Relaxed surfaces of SrZn4Ge2 (Cmmm)

Miller indices refer to the conventional cell with roughly a = 4.2 Å, b = 14.4 Å, c = 4.2 Å. A slab's termination, or an adsorbate's site, needn't be the most stable one. Unless it was free, the lattice is the bulk crystal's, which may come from another functional.

A (041) slab (8 Ge, 4 Sr and 16 Zn atoms), relaxed in r2SCAN with the first 14 atoms held:
28
Lattice="4.1776 0 0 -2.0888 11.2023 0 0 0 25.1756" pbc="T T F"
Zn 0 3.439 10.484
Zn 0 6.158 10.575
Ge 0 8.734 10.825
Sr 0 0 11.196
Ge 2.089 2.468 11.566
Zn 2.089 5.044 11.816
Zn 2.089 7.763 11.907
Zn 0 6.542 13.268
Zn 0 9.261 13.359
Ge 2.089 0.635 13.609
Sr 0 3.103 13.98
Ge 2.089 5.571 14.35
Zn 2.089 8.147 14.601
Zn 2.089 10.866 14.691
Zn 0 2.692 8.017
Zn 0 0.168 8.08
Ge 0 5.326 8.149
Zn 2.089 4.095 8.159
Sr 2.089 7.71 8.443
Ge 0 10.162 8.585
Zn 2.089 1.578 8.907
Zn 2.089 1.525 16.268
Ge 2.089 4.143 16.591
Sr 0 6.595 16.733
Ge 2.089 8.98 17.027
Zn 0 10.21 17.016
Zn 0 2.935 17.095
Zn 0 0.411 17.158

A (061) slab (20 Ge, 10 Sr and 40 Zn atoms), relaxed in r2SCAN with the first 28 atoms held:
70
Lattice="8.3551 0 0 -2.0888 14.5735 0 0 0 26.101" pbc="T T F"
Zn 0 0.338 11.196
Zn 4.178 0.338 11.196
Zn 2.089 12.225 11.626
Zn 6.266 12.225 11.626
Ge 2.089 9.648 11.873
Ge 6.266 9.648 11.873
Sr 0 7.155 11.98
Sr 4.178 7.155 11.98
Ge 2.089 4.662 12.088
Ge 6.266 4.662 12.088
Zn 2.089 2.085 12.335
Zn 6.266 2.085 12.335
Zn 0 13.972 12.765
Zn 4.178 13.972 12.765
Zn 0 3.915 13.336
Zn 4.178 3.915 13.336
Zn 0 1.229 13.766
Zn 4.178 1.229 13.766
Ge 2.089 13.226 14.013
Ge 6.266 13.226 14.013
Sr 0 10.732 14.121
Sr 4.178 10.732 14.121
Ge 2.089 8.239 14.228
Ge 6.266 8.239 14.228
Zn 2.089 5.663 14.475
Zn 6.266 5.663 14.475
Zn 2.089 2.976 14.905
Zn 6.266 2.976 14.905
Sr 6.264 13.984 8.08
Zn 2.087 10.504 8.244
Zn 6.266 10.519 8.3
Ge 0.028 11.717 8.251
Ge 4.148 11.717 8.254
Zn -0.007 9.199 8.594
Zn 4.184 9.2 8.592
Zn 0.003 6.724 8.918
Zn 4.174 6.727 8.917
Zn 2.088 8.213 9.529
Zn 6.266 8.196 9.519
Ge 2.09 5.642 9.603
Ge 6.265 5.636 9.574
Ge 2.086 1.035 9.871
Ge 6.269 1.036 9.869
Sr 0.001 3.368 9.934
Sr 4.177 3.355 9.868
Zn 0.105 13.168 10.323
Zn 4.072 13.169 10.324
Zn 0.002 10.69 10.821
Zn 4.176 10.689 10.823
Zn 0.001 7.198 15.278
Zn 4.176 7.198 15.28
Zn 0.105 4.718 15.777
Zn 4.072 4.72 15.778
Ge -0.003 2.278 16.231
Ge 4.18 2.279 16.23
Sr 0.001 14.533 16.233
Sr 4.177 14.519 16.167
Ge 2.087 12.245 16.498
Ge 6.268 12.251 16.527
Zn 2.089 9.674 16.572
Zn 6.267 9.692 16.582
Zn 0.004 11.16 17.184
Zn 4.174 11.164 17.183
Zn -0.006 8.687 17.508
Zn 4.185 8.688 17.507
Ge 0.03 6.17 17.846
Zn 6.267 7.369 17.801
Ge 4.15 6.17 17.85
Zn 2.09 7.384 17.857
Sr 6.269 3.903 18.021

A (010) slab (8 Ge, 4 Sr and 16 Zn atoms), relaxed in r2SCAN:
28
Lattice="5.9018 0 0 0.0124 5.9018 0 0 0 30.3636" pbc="T T F"
Sr 0 0 8.057
Ge 2.951 0 9.082
Ge 0.006 2.951 9.082
Zn 4.288 1.618 10.481
Zn 1.627 4.284 10.481
Zn 1.539 1.536 10.575
Zn 4.375 4.366 10.575
Zn 0 0 12.229
Zn 2.951 0 12.285
Zn 0.006 2.951 12.285
Zn 2.957 2.951 12.376
Ge 4.446 1.459 13.784
Ge 1.468 4.443 13.784
Sr 1.481 1.478 15.182
Sr 4.433 4.424 15.182
Ge 4.446 1.459 16.579
Ge 1.468 4.443 16.579
Zn 2.957 2.951 17.988
Zn 0 0 18.134
Zn 2.951 0 18.079
Zn 0.006 2.951 18.079
Zn 1.539 1.536 19.789
Zn 4.375 4.366 19.789
Zn 4.288 1.618 19.883
Zn 1.627 4.284 19.883
Ge 2.951 0 21.282
Ge 0.006 2.951 21.282
Sr 0 0 22.307

A (131) slab (10 Ge, 5 Sr and 20 Zn atoms), relaxed in r2SCAN:
35
Lattice="5.9018 0 0 -1.4661 8.6931 0 0 0 26.9567" pbc="T T F"
Ge 2.975 1.64 7.474
Sr 0.016 2.867 8.14
Zn 0.109 8.402 8.318
Zn 2.854 8.404 8.414
Zn 4.529 6.247 8.551
Zn 1.402 6.205 8.709
Ge 2.984 4.142 8.764
Ge 0.039 0.321 10.28
Zn 2.973 6.994 10.839
Sr 2.967 1.541 10.905
Zn -0.027 6.903 10.91
Zn 1.572 4.656 10.962
Zn 4.37 4.736 11.026
Ge 0.019 2.712 11.543
Ge 1.503 7.498 12.864
Zn 2.977 5.406 13.29
Zn -0.028 5.495 13.362
Sr 0 0 13.478
Zn 4.464 3.198 13.595
Zn 1.458 3.287 13.666
Ge 2.933 1.195 14.093
Ge 4.417 5.981 15.414
Zn 0.065 3.957 15.931
Zn 4.463 1.79 16.047
Zn 2.864 4.037 15.994
Zn 1.463 1.699 16.118
Sr 1.469 7.153 16.052
Ge 4.396 8.372 16.676
Zn 3.034 2.488 18.247
Ge 1.452 4.551 18.192
Zn -0.093 2.446 18.406
Zn 1.582 0.289 18.543
Zn 4.326 0.291 18.638
Sr 4.42 5.826 18.817
Ge 1.461 7.053 19.482
